Relaxed structures from a DFT study of the fcc Rh(111) / C40 TaSi2(0001) junction

They can include metastable forms and reference structures, such as a clean host or a free molecule. Learned potentials proposed many of the starting structures, and made any amorphous part.

The stack (15 Rh, 10 Si and 5 Ta atoms), relaxed in r2SCAN under constraints:
30
Lattice="4.7157 0 0 -2.3579 4.0839 0 0 0 33" pbc="T T F"
Rh 3.144 0 6.5
Rh 0.786 1.361 6.5
Rh -1.572 2.723 6.5
Rh 1.572 0 8.679
Rh -0.786 1.361 8.679
Rh 1.572 2.723 8.679
Rh 2.363 1.367 10.821
Rh 0.004 2.721 10.82
Rh 2.354 4.082 10.83
Rh 3.158 0 13.023
Rh 0.757 1.328 12.988
Rh 3.12 2.755 12.998
Rh 2.252 1.387 15.18
Rh -0.1 2.686 15.182
Rh 2.259 4.076 15.501
Si -0.05 1.429 17.318
Si 2.213 2.643 17.316
Ta -0.1 4.079 17.394
Si 1.07 0.738 19.569
Ta 3.438 2.037 19.558
Si 1.089 3.335 19.568
Si 2.211 1.383 21.774
Si -0.053 2.688 21.774
Ta 2.258 4.077 21.781
Si -0.046 1.386 23.98
Si 2.203 2.685 23.98
Ta -0.101 4.078 23.98
Si 1.078 0.737 26.177
Ta 3.436 2.036 26.177
Si 1.078 3.334 26.177

The stack (15 Rh, 10 Si and 5 Ta atoms), relaxed in r2SCAN under constraints:
30
Lattice="4.7157 0 0 -2.3579 4.0839 0 0 0 33" pbc="T T F"
Rh 3.144 0 6.5
Rh 0.786 1.361 6.5
Rh -1.572 2.723 6.5
Rh 1.572 0 8.679
Rh -0.786 1.361 8.679
Rh 1.572 2.723 8.679
Rh 4.699 0.001 10.82
Rh 2.346 1.359 10.835
Rh -0.009 2.721 10.828
Rh 0.775 1.341 13.001
Rh 3.13 2.744 12.99
Rh 0.758 4.082 13.023
Rh -0.729 1.399 15.178
Rh 1.637 2.703 15.178
Rh 1.627 0.013 15.493
Si 1.685 1.442 17.317
Si -0.771 2.657 17.313
Ta 3.994 0.007 17.397
Si 2.806 0.749 19.568
Ta 0.458 2.047 19.557
Si -1.891 3.346 19.567
Ta 1.635 0.006 21.779
Si -0.77 1.396 21.772
Si 1.682 2.701 21.772
Ta 3.993 0.007 23.978
Si 1.689 1.4 23.978
Si -0.777 2.698 23.978
Si 2.814 0.75 26.175
Ta 0.456 2.049 26.175
Si -1.902 3.348 26.175

One of the parted halves (15 Rh atoms), relaxed in r2SCAN with the first 6 atoms held:
15
Lattice="4.7157 0 0 -2.3579 4.0839 0 0 0 33" pbc="T T F"
Rh 3.144 0 6.5
Rh 0.786 1.361 6.5
Rh -1.572 2.723 6.5
Rh 1.572 0 8.679
Rh -0.786 1.361 8.679
Rh 1.572 2.723 8.679
Rh 2.356 1.361 10.847
Rh -0.003 2.722 10.847
Rh 2.356 4.083 10.846
Rh 0.781 1.36 13.019
Rh 3.138 2.721 13.022
Rh 0.78 4.083 13.021
Rh 3.92 1.361 15.151
Rh 1.567 2.724 15.15
Rh -0.792 4.08 15.151

One of the parted halves (15 Rh atoms, net moment 3.2 μB), relaxed in r2SCAN with the first 6 atoms held:
15
Lattice="4.7157 0 0 -2.3579 4.0839 0 0 0 33" pbc="T T F"
Rh 3.144 0 6.5
Rh 0.786 1.361 6.5
Rh -1.572 2.723 6.5
Rh 1.572 0 8.679
Rh -0.786 1.361 8.679
Rh 1.572 2.723 8.679
Rh 4.714 0 10.849
Rh 2.357 1.361 10.849
Rh -0.002 2.723 10.849
Rh 3.14 0 13.023
Rh 0.783 1.361 13.023
Rh 3.14 2.723 13.023
Rh 3.925 1.361 15.157
Rh 1.568 2.723 15.157
Rh -0.79 4.083 15.157

One of the parted halves (10 Si and 5 Ta atoms), relaxed in r2SCAN with the first 6 atoms held:
15
Lattice="4.7157 0 0 -2.3579 4.0839 0 0 0 33" pbc="T T F"
Ta 3.995 0.004 23.978
Si 1.692 1.397 23.978
Si -0.775 2.695 23.978
Si 2.816 0.747 26.175
Ta 0.459 2.046 26.175
Si -1.899 3.345 26.175
Si 1.601 1.344 17.287
Si -0.688 2.751 17.287
Ta 3.993 0.006 17.458
Si 2.815 0.761 19.557
Ta 0.457 2.049 19.581
Si -1.902 3.336 19.557
Ta 1.637 0.005 21.774
Si -0.77 1.39 21.773
Si 1.686 2.704 21.772
